Relaxed crystal structures

TaNbO4 (C2/m), relaxed in r2SCAN:
{"group": "C2/m", "cell": {"a": 9.507, "b": 6.104, "c": 4.797, "beta": 93.16}, "sites": [["Ta", "4i", 0.2414, 0, 0.436], ["Nb", "4g", 0, 0.2129, 0], ["O", "4i", 0.1074, 0, 0.7487], ["O", "4i", 0.3929, 0, 0.1913], ["O", "8j", 0.1526, 0.2747, 0.3051]]}

Cs2SrTa2O7 (I4/mmm), relaxed in r2SCAN:
{"group": "I4/mmm", "cell": {"a": 4.016, "c": 24.156}, "sites": [["Cs", "4e", 0, 0, 0.191], ["Sr", "2a", 0, 0, 0], ["Ta", "4e", 0, 0, 0.4138], ["O", "2b", 0, 0, 0.5], ["O", "4e", 0, 0, 0.3371], ["O", "8g", 0, 0.5, 0.0785]]}
